Relaxed structures: Na4AgI5

In Na4AgI5, every Ag atom was replaced by In, Cs or Tl. Each began in the structure of Na4AgI5, and the atoms and the lattice relaxed within its symmetry.

Na4AgI5 (Immm), relaxed in rev-vdW-DF2 (VASP):
{"group": "Immm", "cell": {"a": 4.489, "b": 6.36, "c": 22.441}, "sites": [["Ag", "2a", 0, 0, 0], ["I", "2d", 0, 0.5, 0], ["I", "4j", 0, 0.5, 0.2005], ["I", "4j", 0, 0.5, 0.4067], ["Na", "4i", 0, 0, 0.1972], ["Na", "4i", 0, 0, 0.4012]]}

Na4AgI5 (Immm), relaxed in vdW-DF3-opt1 (Quantum ESPRESSO):
{"group": "Immm", "cell": {"a": 4.455, "b": 6.311, "c": 22.273}, "sites": [["Ag", "2a", 0, 0, 0], ["I", "2d", 0, 0.5, 0], ["I", "4j", 0, 0.5, 0.2007], ["I", "4j", 0, 0.5, 0.4071], ["Na", "4i", 0, 0, 0.1969], ["Na", "4i", 0, 0, 0.4011]]}

Na4AgI5 (Immm), relaxed in r2SCAN+D4 (our DFT code):
{"group": "Immm", "cell": {"a": 4.488, "b": 6.359, "c": 22.444}, "sites": [["Ag", "2a", 0, 0, 0], ["I", "2d", 0, 0.5, 0], ["I", "4j", 0, 0.5, 0.2004], ["I", "4j", 0, 0.5, 0.406], ["Na", "4i", 0, 0, 0.1976], ["Na", "4i", 0, 0, 0.4012]]}

Na4InI5 (Immm), relaxed in PBEsol (our DFT code):
{"group": "Immm", "cell": {"a": 4.566, "b": 6.548, "c": 23.071}, "sites": [["I", "2d", 0, 0.5, 0], ["I", "4j", 0, 0.5, 0.1986], ["I", "4j", 0, 0.5, 0.3915], ["In", "2a", 0, 0, 0], ["Na", "4i", 0, 0, 0.2043], ["Na", "4i", 0, 0, 0.3988]]}

Na4InI5 (Immm), relaxed in r2SCAN (our DFT code):
{"group": "Immm", "cell": {"a": 4.61, "b": 6.637, "c": 23.399}, "sites": [["I", "2d", 0, 0.5, 0], ["I", "4j", 0, 0.5, 0.1987], ["I", "4j", 0, 0.5, 0.3902], ["In", "2a", 0, 0, 0], ["Na", "4i", 0, 0, 0.2047], ["Na", "4i", 0, 0, 0.3981]]}

Na4InI5 (Immm), relaxed in vdW-DF3-opt1 (Quantum ESPRESSO):
{"group": "Immm", "cell": {"a": 4.552, "b": 6.544, "c": 23.068}, "sites": [["I", "2d", 0, 0.5, 0], ["I", "4j", 0, 0.5, 0.1983], ["I", "4j", 0, 0.5, 0.3904], ["In", "2a", 0, 0, 0], ["Na", "4i", 0, 0, 0.205], ["Na", "4i", 0, 0, 0.3989]]}

Na4InI5 (Immm), relaxed in r2SCAN+D4 (our DFT code):
{"group": "Immm", "cell": {"a": 4.584, "b": 6.601, "c": 23.28}, "sites": [["I", "2d", 0, 0.5, 0], ["I", "4j", 0, 0.5, 0.1986], ["I", "4j", 0, 0.5, 0.39], ["In", "2a", 0, 0, 0], ["Na", "4i", 0, 0, 0.2049], ["Na", "4i", 0, 0, 0.3983]]}

Na4CsI5 (Immm), unstable to distortion according to a learned potential, relaxed in PBEsol (our DFT code):
{"group": "Immm", "cell": {"a": 4.612, "b": 6.941, "c": 23.686}, "sites": [["Cs", "2a", 0, 0, 0], ["I", "2d", 0, 0.5, 0], ["I", "4j", 0, 0.5, 0.1968], ["I", "4j", 0, 0.5, 0.3799], ["Na", "4i", 0, 0, 0.2092], ["Na", "4i", 0, 0, 0.3954]]}

Na4CsI5 (Immm), unstable to distortion according to a learned potential, relaxed in r2SCAN (our DFT code):
{"group": "Immm", "cell": {"a": 4.651, "b": 7.051, "c": 24.017}, "sites": [["Cs", "2a", 0, 0, 0], ["I", "2d", 0, 0.5, 0], ["I", "4j", 0, 0.5, 0.197], ["I", "4j", 0, 0.5, 0.3792], ["Na", "4i", 0, 0, 0.2092], ["Na", "4i", 0, 0, 0.3945]]}

Na4CsI5 (Immm), unstable to distortion according to a learned potential, relaxed in vdW-DF3-opt1 (Quantum ESPRESSO):
{"group": "Immm", "cell": {"a": 4.59, "b": 6.905, "c": 23.662}, "sites": [["Cs", "2a", 0, 0, 0], ["I", "2d", 0, 0.5, 0], ["I", "4j", 0, 0.5, 0.1967], ["I", "4j", 0, 0.5, 0.38], ["Na", "4i", 0, 0, 0.2095], ["Na", "4i", 0, 0, 0.3959]]}

Na4CsI5 (Immm), unstable to distortion according to a learned potential, relaxed in r2SCAN+D4 (our DFT code):
{"group": "Immm", "cell": {"a": 4.626, "b": 7.011, "c": 23.915}, "sites": [["Cs", "2a", 0, 0, 0], ["I", "2d", 0, 0.5, 0], ["I", "4j", 0, 0.5, 0.1969], ["I", "4j", 0, 0.5, 0.3791], ["Na", "4i", 0, 0, 0.2094], ["Na", "4i", 0, 0, 0.3948]]}

Na4TlI5 (Immm), relaxed in rev-vdW-DF2 (VASP):
{"group": "Immm", "cell": {"a": 4.591, "b": 6.634, "c": 23.278}, "sites": [["I", "2d", 0, 0.5, 0], ["I", "4j", 0, 0.5, 0.1983], ["I", "4j", 0, 0.5, 0.3894], ["Na", "4i", 0, 0, 0.2053], ["Na", "4i", 0, 0, 0.3986], ["Tl", "2a", 0, 0, 0]]}

Na4TlI5 (Immm), relaxed in vdW-DF3-opt1 (Quantum ESPRESSO):
{"group": "Immm", "cell": {"a": 4.556, "b": 6.574, "c": 23.088}, "sites": [["I", "2d", 0, 0.5, 0], ["I", "4j", 0, 0.5, 0.1982], ["I", "4j", 0, 0.5, 0.3897], ["Na", "4i", 0, 0, 0.2052], ["Na", "4i", 0, 0, 0.3988], ["Tl", "2a", 0, 0, 0]]}

Na4TlI5 (Immm), relaxed in r2SCAN+D4 (our DFT code):
{"group": "Immm", "cell": {"a": 4.589, "b": 6.641, "c": 23.3}, "sites": [["I", "2d", 0, 0.5, 0], ["I", "4j", 0, 0.5, 0.1985], ["I", "4j", 0, 0.5, 0.3891], ["Na", "4i", 0, 0, 0.2052], ["Na", "4i", 0, 0, 0.3981], ["Tl", "2a", 0, 0, 0]]}

Na4InI5 (Immm), held on the lattice of Na4AgI5, relaxed in HSE06 (our DFT code):
{"group": "Immm", "cell": {"a": 4.528, "b": 6.431, "c": 22.658}, "sites": [["I", "2d", 0, 0.5, 0], ["I", "4j", 0, 0.5, 0.1981], ["I", "4j", 0, 0.5, 0.3895], ["In", "2a", 0, 0, 0], ["Na", "4i", 0, 0, 0.2057], ["Na", "4i", 0, 0, 0.3989]]}

Na4InI5 (Immm), held on the lattice of Na4AgI5, relaxed in PBEsol (our DFT code):
{"group": "Immm", "cell": {"a": 4.449, "b": 6.32, "c": 22.318}, "sites": [["I", "2d", 0, 0.5, 0], ["I", "4j", 0, 0.5, 0.1978], ["I", "4j", 0, 0.5, 0.3906], ["In", "2a", 0, 0, 0], ["Na", "4i", 0, 0, 0.2055], ["Na", "4i", 0, 0, 0.3997]]}

Na4InI5 (Immm), held on the lattice of Na4AgI5, relaxed in r2SCAN (our DFT code):
{"group": "Immm", "cell": {"a": 4.511, "b": 6.397, "c": 22.566}, "sites": [["I", "2d", 0, 0.5, 0], ["I", "4j", 0, 0.5, 0.198], ["I", "4j", 0, 0.5, 0.3897], ["In", "2a", 0, 0, 0], ["Na", "4i", 0, 0, 0.2057], ["Na", "4i", 0, 0, 0.3992]]}

Na4InI5 (Immm), held on the lattice of Na4AgI5, relaxed in vdW-DF3-opt1 (Quantum ESPRESSO):
{"group": "Immm", "cell": {"a": 4.455, "b": 6.311, "c": 22.275}, "sites": [["I", "2d", 0, 0.5, 0], ["I", "4j", 0, 0.5, 0.1976], ["I", "4j", 0, 0.5, 0.3898], ["In", "2a", 0, 0, 0], ["Na", "4i", 0, 0, 0.206], ["Na", "4i", 0, 0, 0.3999]]}

Na4InI5 (Immm), held on the lattice of Na4AgI5, relaxed in r2SCAN+D4 (our DFT code):
{"group": "Immm", "cell": {"a": 4.488, "b": 6.359, "c": 22.445}, "sites": [["I", "2d", 0, 0.5, 0], ["I", "4j", 0, 0.5, 0.1979], ["I", "4j", 0, 0.5, 0.3896], ["In", "2a", 0, 0, 0], ["Na", "4i", 0, 0, 0.2058], ["Na", "4i", 0, 0, 0.3993]]}
